Relaxed structures from a DFT study of one Au atom on free-standing monolayer 1H-MoTe2 with two Te vacancies, one in each face and as close as they can be

They can include metastable forms and reference structures, such as a clean host or a free molecule. Learned potentials proposed many of the starting structures, and made any amorphous part.

A slab (AuMo21Te40, net moment 1 μB), relaxed in r2SCAN+rVV10:
62
Lattice="15.928 3.0653 0 -10.6187 12.2614 0 0 0 18" pbc="T T F"
Te -1.718 2.982 7.037
Te 5.285 3.042 7.021
Te 8.891 3.069 7.029
Te -3.536 6.115 7.034
Te 0.003 6.112 7.029
Te 3.512 6.082 7.032
Te 7.074 6.119 7.02
Te 10.632 6.134 7.02
Te -5.334 9.209 7.027
Te -1.767 9.203 7.032
Te 1.794 9.225 7.034
Te 5.303 9.197 7.023
Te 8.827 9.218 7.026
Te -3.579 12.269 7.036
Te 0.028 12.286 7.022
Te 7.016 12.352 7.044
Te 1.677 2.901 7.064
Te 12.571 3.11 7.09
Te -7.264 12.261 7.061
Te 3.654 12.393 7.084
Mo 5.238 1.022 8.824
Mo 3.506 4.019 8.824
Mo -0.013 4.066 8.839
Mo 7.079 4.07 8.812
Mo 10.667 4.112 8.823
Mo -1.763 7.144 8.821
Mo 5.297 7.135 8.813
Mo 12.401 7.124 8.826
Mo -5.318 7.159 8.819
Mo 1.764 7.156 8.819
Mo 8.846 7.157 8.813
Mo -7.111 10.22 8.838
Mo -3.558 10.217 8.819
Mo 0.012 10.242 8.819
Mo 3.579 10.249 8.826
Mo 7.051 10.24 8.824
Mo -1.765 13.281 8.816
Mo 1.796 13.302 8.833
Mo 1.429 0.826 8.852
Mo 14.459 4.058 8.862
Mo 5.409 13.557 8.862
Te 1.706 2.942 10.598
Te -1.745 3.02 10.633
Te 5.297 3.052 10.614
Te 8.878 3.069 10.601
Te 12.52 3.103 10.582
Te -3.539 6.123 10.609
Te 0.004 6.13 10.623
Te 3.521 6.092 10.601
Te 7.074 6.118 10.603
Te 10.617 6.138 10.618
Te -5.319 9.199 10.623
Te -1.766 9.204 10.606
Te 1.788 9.22 10.607
Te 5.305 9.182 10.615
Te 8.832 9.206 10.607
Te -7.214 12.266 10.6
Te -3.57 12.269 10.602
Te 0.012 12.28 10.621
Te 7.038 12.309 10.625
Te 3.625 12.355 10.587
Au 5.272 15.307 10.98

A slab (AuMo21Te40, net moment 1 μB), relaxed in r2SCAN+rVV10:
62
Lattice="15.928 3.0653 0 -10.6187 12.2614 0 0 0 18" pbc="T T F"
Te 5.332 3.035 7.02
Te 8.905 3.056 7.026
Te 12.524 3.056 7.043
Te -3.5 6.077 7.034
Te 0.034 6.077 7.022
Te 3.548 6.075 7.029
Te 7.098 6.124 7.019
Te 10.649 6.118 7.023
Te -5.3 9.185 7.029
Te -1.739 9.172 7.032
Te 1.822 9.209 7.036
Te 5.328 9.212 7.021
Te 8.846 9.227 7.032
Te -7.15 12.241 7.038
Te -3.529 12.248 7.033
Te 0.049 12.259 7.027
Te -1.686 2.882 7.085
Te 1.744 2.868 7.089
Te 3.656 12.404 7.061
Te 7.008 12.408 7.065
Mo 0.03 4.037 8.833
Mo 3.564 4.015 8.823
Mo 7.111 4.07 8.813
Mo 10.678 4.082 8.824
Mo -5.277 7.139 8.818
Mo -1.729 7.113 8.819
Mo 1.792 7.132 8.816
Mo 5.321 7.144 8.812
Mo 12.422 7.085 8.826
Mo 8.866 7.154 8.813
Mo -7.065 10.222 8.839
Mo -3.524 10.199 8.821
Mo 0.034 10.216 8.819
Mo 3.601 10.262 8.824
Mo 7.062 10.264 8.824
Mo -5.313 13.27 8.826
Mo -1.734 13.27 8.819
Mo 1.813 13.292 8.838
Mo 1.621 0.76 8.862
Mo 14.372 3.842 8.861
Mo 5.333 13.66 8.852
Te -1.704 2.926 10.586
Te 1.763 2.916 10.582
Te 5.344 3.046 10.618
Te 8.892 3.057 10.607
Te 12.476 3.059 10.626
Te -3.502 6.084 10.607
Te 0.036 6.093 10.621
Te 3.554 6.087 10.601
Te 7.097 6.124 10.604
Te 10.635 6.124 10.615
Te -5.286 9.175 10.623
Te -1.738 9.171 10.605
Te 1.818 9.201 10.602
Te 5.33 9.196 10.614
Te 8.851 9.215 10.6
Te -7.104 12.246 10.632
Te -3.521 12.247 10.609
Te 0.033 12.25 10.623
Te 3.637 12.359 10.6
Te 7.03 12.361 10.598
Au 0.028 0.025 10.981

A slab (AuMo21Te40, net moment 1 μB), relaxed in r2SCAN+rVV10:
62
Lattice="15.928 3.0653 0 -10.6187 12.2614 0 0 0 18" pbc="T T F"
Te 12.407 3.04 7.105
Te -1.735 3.062 7.097
Te 1.762 3.115 7.063
Te 3.549 6.166 7.144
Te -1.786 9.196 7.145
Te 1.734 9.185 7.145
Te 8.861 9.18 7.149
Te 3.487 12.246 7.056
Te -7.091 12.265 7.108
Te 7.073 12.267 7.112
Te 8.839 3.063 7.15
Te -3.537 6.139 7.152
Te 7.086 6.135 7.155
Te -3.534 12.256 7.15
Te 5.278 3.063 7.349
Te -0.003 6.106 7.337
Te 10.66 6.109 7.338
Te -5.342 9.211 7.33
Te 5.297 9.234 7.35
Te 0.018 12.27 7.336
Mo 2.151 1.343 9
Mo 0.019 3.881 9
Mo 10.636 3.901 8.999
Mo -3.363 4.164 8.999
Mo 3.366 4.202 9
Mo 7.183 4.152 9
Mo 13.839 4.28 8.999
Mo -5.311 7.024 8.999
Mo 5.313 7.042 9
Mo -1.888 7.223 8.999
Mo 1.883 7.223 9
Mo 8.762 7.204 8.999
Mo -0.019 10.078 9
Mo -7.252 10.32 9
Mo -3.439 10.281 9
Mo 3.346 10.318 9
Mo 7.233 10.305 9
Au -10.527 12.198 8.999
Mo 5.212 12.775 9
Mo -5.317 13.11 9
Mo -1.886 13.349 8.999
Mo 1.958 13.363 9
Te 5.278 3.063 10.651
Te -0.003 6.106 10.662
Te 10.66 6.109 10.661
Te -5.342 9.211 10.669
Te 5.297 9.234 10.65
Te 0.018 12.27 10.663
Te 8.839 3.064 10.849
Te -3.537 6.139 10.847
Te 7.086 6.135 10.844
Te -3.534 12.256 10.849
Te 12.407 3.041 10.894
Te -1.735 3.061 10.902
Te 1.762 3.115 10.937
Te 3.549 6.167 10.856
Te -1.786 9.196 10.855
Te 1.734 9.185 10.854
Te 8.862 9.179 10.851
Te 3.487 12.246 10.944
Te -7.091 12.264 10.892
Te 7.074 12.267 10.888

A slab (AuMo21Te40, net moment 1 μB), relaxed in r2SCAN+rVV10:
62
Lattice="15.928 3.0653 0 -10.6187 12.2614 0 0 0 18" pbc="T T F"
Te 12.343 2.991 7.089
Te 1.756 3.239 7.13
Te 3.555 6.307 7.12
Te -3.499 12.157 7.119
Te 3.444 12.313 7.079
Te 8.788 3.054 7.214
Te -3.525 6.01 7.214
Te 0.012 6.138 7.217
Te 7.05 6.132 7.226
Te 10.612 6.096 7.209
Te -5.267 9.099 7.153
Te -1.787 9.125 7.2
Te 1.753 9.239 7.193
Te 8.815 9.223 7.226
Te 5.311 9.285 7.217
Te -7.097 12.139 7.197
Te -0.07 12.23 7.182
Te -1.685 2.809 7.251
Te 5.159 2.993 7.345
Te 6.899 12.468 7.288
Au 0.826 0.479 8.28
Mo 14.146 3.543 8.92
Mo 4.805 13.557 8.938
Mo 3.086 1.851 9.046
Mo 10.622 4.037 8.987
Mo 0.029 4.093 9.018
Mo 7.033 4.082 9.015
Mo 3.412 4.453 9.035
Mo 12.418 7.013 8.992
Mo -5.283 7.106 9.002
Mo -1.773 7.089 8.999
Mo 8.834 7.146 9.007
Mo 1.803 7.212 9.005
Mo 5.286 7.21 9.012
Mo -6.944 10.094 9.003
Mo -3.54 10.169 9.002
Mo -0.037 10.198 8.987
Mo 3.504 10.305 8.986
Mo 7.041 10.311 8.999
Mo -5.15 13.007 9.024
Mo -1.835 13.243 8.989
Mo 1.706 13.262 8.96
Te -1.665 2.737 10.675
Te 5.181 2.998 10.718
Te 6.858 12.544 10.656
Te 8.817 3.044 10.779
Te 12.397 2.975 10.837
Te -3.522 6.002 10.784
Te 7.056 6.137 10.798
Te 10.626 6.083 10.785
Te 0.012 6.154 10.792
Te -5.259 9.099 10.848
Te -1.775 9.132 10.79
Te 8.813 9.23 10.783
Te 1.754 9.261 10.793
Te 5.302 9.309 10.784
Te -7.049 12.134 10.838
Te -0.047 12.241 10.773
Te 1.748 3.248 10.921
Te 3.552 6.331 10.916
Te -3.466 12.158 10.888
Te 3.451 12.35 10.853

A slab (AuMo21Te40, net moment 1 μB), relaxed in r2SCAN+rVV10:
62
Lattice="15.928 3.0653 0 -10.6187 12.2614 0 0 0 18" pbc="T T F"
Te 8.692 2.99 7.12
Te 12.249 2.966 7.129
Te -3.466 6.218 7.119
Te -7.073 12.153 7.079
Te 7.17 12.259 7.089
Te 5.234 3.022 7.217
Te -1.652 3.111 7.197
Te 3.536 6.088 7.226
Te 7.095 6.104 7.226
Te 0.065 6.216 7.154
Te 8.893 9.149 7.213
Te -5.244 9.151 7.182
Te -1.697 9.217 7.2
Te 5.346 9.208 7.209
Te 1.87 9.269 7.214
Te -3.565 12.225 7.192
Te -0.009 12.267 7.218
Te 1.684 2.806 7.287
Te 10.76 6.037 7.345
Te 3.723 12.464 7.251
Au 15.103 3.54 8.281
Mo 1.787 0.448 8.938
Mo 5.789 13.544 8.92
Mo 10.369 3.793 9.034
Mo 3.481 4.007 8.999
Mo 7.044 4.038 9.012
Mo 0.043 4.265 9.003
Mo -3.376 4.362 9.024
Mo 12.785 4.811 9.046
Mo -5.238 7.116 8.988
Mo 5.325 7.143 9.007
Mo 8.88 7.115 9.014
Mo -1.725 7.177 9.002
Mo 1.8 7.198 9.003
Mo -7.026 10.173 8.96
Mo -3.5 10.196 8.987
Mo 0.059 10.246 8.999
Mo 7.124 10.245 8.987
Mo 3.648 10.313 8.992
Mo -5.364 13.209 8.986
Mo -1.836 13.283 9.005
Mo 1.754 13.306 9.018
Te 1.639 2.733 10.656
Te 10.744 6.053 10.717
Te 3.775 12.517 10.675
Te 5.219 3.002 10.784
Te -1.672 3.155 10.838
Te 3.531 6.082 10.783
Te 7.088 6.107 10.797
Te 0.062 6.222 10.848
Te -5.265 9.165 10.772
Te -1.709 9.224 10.791
Te 5.35 9.226 10.785
Te 8.886 9.178 10.779
Te 1.875 9.275 10.784
Te -3.585 12.215 10.793
Te -0.023 12.26 10.791
Te 7.156 12.313 10.836
Te 8.672 2.976 10.916
Te 12.245 2.955 10.921
Te -3.484 6.245 10.888
Te -7.108 12.14 10.853

A slab (Mo21Te40), relaxed in r2SCAN+rVV10:
61
Lattice="15.928 3.0653 0 -10.6187 12.2614 0 0 0 18" pbc="T T F"
Te 1.758 3.189 7.128
Te 3.556 6.305 7.113
Te -7.009 12.182 7.138
Te -3.447 12.16 7.107
Te 3.455 12.339 7.139
Te 8.806 3.049 7.208
Te 12.367 2.98 7.151
Te -3.529 6.008 7.216
Te 0.009 6.12 7.225
Te 7.061 6.132 7.213
Te 10.621 6.101 7.214
Te -5.318 9.148 7.237
Te -1.779 9.118 7.196
Te 1.751 9.24 7.194
Te 8.791 9.243 7.227
Te 5.301 9.29 7.211
Te -0.056 12.222 7.195
Te -1.661 2.732 7.284
Te 5.186 2.994 7.313
Te 6.848 12.53 7.282
Mo 3.13 1.823 9
Mo 14.199 3.469 9
Mo 0.023 4.047 9
Mo 7.041 4.074 9
Mo 10.59 4.055 9
Mo 3.415 4.424 9
Mo 12.434 7.004 9
Mo -5.301 7.095 9
Mo -1.779 7.091 9
Mo 1.8 7.209 9
Mo 5.302 7.208 9
Mo 8.83 7.158 9
Mo -7.107 10.237 9
Mo -3.504 10.191 9
Mo -0.041 10.188 9
Mo 3.508 10.268 9
Mo 7.006 10.35 9
Mo -5.116 12.996 9
Mo -1.815 13.248 9
Mo 1.683 13.241 9
Mo 4.791 13.656 9
Te -1.661 2.732 10.716
Te 5.187 2.995 10.687
Te 6.848 12.529 10.719
Te 8.806 3.049 10.792
Te 12.366 2.98 10.849
Te -3.529 6.008 10.784
Te 0.009 6.12 10.775
Te 7.061 6.132 10.786
Te 10.621 6.101 10.786
Te -5.318 9.148 10.763
Te -1.779 9.118 10.804
Te 1.751 9.24 10.806
Te 8.791 9.243 10.773
Te 5.301 9.29 10.79
Te -0.056 12.222 10.805
Te 1.758 3.189 10.872
Te 3.555 6.305 10.886
Te -7.009 12.182 10.862
Te -3.447 12.16 10.893
Te 3.455 12.338 10.861
